Relaxed structures from a DFT study of the gas-phase addition MoO2F2 + CH4 → Mo(CH3O)(OH)F2

They can include metastable forms and fragments. Learned potentials proposed many of the starting structures.

A free molecule (1 C, 2 F, 4 H, 1 Mo and 2 O atoms, triplet), relaxed in ωB97X-D3(BJ):
10
pbc="F F F"
Mo -0.752 -0.324 0.943
C 0.361 0.482 -1.682
H 0.921 1.192 -1.051
H 1.07 -0.16 -2.227
H -0.252 1.04 -2.407
O -0.491 -0.339 -0.887
F -2.35 0.417 1.571
F 0.587 0.925 1.444
O 0.058 -1.726 1.89
H 0.848 -1.507 2.406

A free molecule (1 C, 2 F, 4 H, 1 Mo and 2 O atoms, singlet), relaxed in ωB97X-D3(BJ):
10
pbc="F F F"
Mo 0.657 -0.588 0.95
C -1.392 0.829 -0.762
H -2.296 0.286 -1.083
H -1.656 1.876 -0.544
H -0.643 0.801 -1.57
O -0.882 0.226 0.41
F 1.259 0.799 2.007
F -0.019 -2.304 0.974
O 2.311 -1.037 0.251
H 2.662 -0.887 -0.633
